Relaxed point defects in TbLa3As4Au2 (R-3m)

Each is one defect in a periodic cell, named by the atoms that it adds and removes. Nearby atoms may have rearranged, and its site needn't be the most stable one. Unless it was free, the lattice is the bulk crystal's, which may come from another functional.

One Tb vacancy (As28Au14La21Tb6), relaxed in r2SCAN:
69
Lattice="10.8784 -3.7684 0 -8.7027 -7.5368 0 -23.9324 6.2806 -15.4193" pbc="T T T"
Tb -28.303 -1.255 -15.416
Tb -23.923 -1.273 -15.417
Tb -26.098 2.528 -15.418
As -26.108 0 -13.802
As -21.745 -0.013 -13.802
As -17.401 0.016 -13.803
As -19.597 3.764 -13.802
As -24.035 -3.703 -13.749
As -19.474 -3.713 -13.75
As -13.058 -0.122 -13.749
La -21.749 -2.564 -12.175
La -15.189 1.286 -12.178
La -10.924 1.274 -12.174
La -13.05 -2.555 -12.075
La -26.146 -2.497 -12.077
La -17.373 -2.489 -12.074
La -19.581 1.255 -12.096
As -17.407 2.509 -10.051
As -13.052 2.512 -10.071
As -17.419 -5.016 -10.02
As -13.054 -5.04 -10.013
As -19.584 -1.255 -10.048
As -10.874 -1.257 -10.042
As -15.216 -1.245 -10.017
Au -19.593 -3.763 -9.666
Au -15.231 -3.764 -9.65
Au -10.879 -3.775 -9.684
Au -17.404 0.003 -9.682
Au -13.04 0.008 -9.674
Au -8.705 0.004 -9.683
Au -15.228 3.753 -9.674
La -10.884 -6.281 -7.71
La -17.41 -2.505 -7.7
La -13.048 -2.511 -7.703
La -8.708 -2.514 -7.716
La -4.346 -2.52 -7.719
La -10.873 1.257 -7.709
La -6.527 1.256 -7.71
Au -6.525 -1.26 -5.769
Au -2.163 -1.261 -5.753
Au -6.529 -8.777 -5.745
Au -13.051 -5.028 -5.736
Au -8.717 -5.032 -5.745
Au -4.353 -5.027 -5.737
Au -10.877 -1.249 -5.736
As -4.35 -7.534 -5.368
As -10.883 -3.768 -5.377
As -6.541 -3.78 -5.402
As -2.173 -3.77 -5.371
As -8.702 0.015 -5.406
As -4.338 -0.009 -5.399
As -8.704 -7.537 -5.348
La -2.176 -6.279 -3.323
La -8.707 -2.47 -3.344
La -4.383 -2.536 -3.345
La 4.389 -2.528 -3.343
La -10.833 -6.299 -3.245
La -6.568 -6.31 -3.241
La -0.008 -2.46 -3.245
As -8.699 -4.902 -1.671
As -2.283 -1.311 -1.67
As 2.279 -1.321 -1.67
As -2.159 -8.788 -1.617
As -4.356 -5.04 -1.616
As -0.012 -5.012 -1.617
As 4.351 -5.025 -1.617
Tb 4.341 -7.553 -0.002
Tb 2.167 -3.751 -0.002
Tb 6.547 -3.769 -0.003
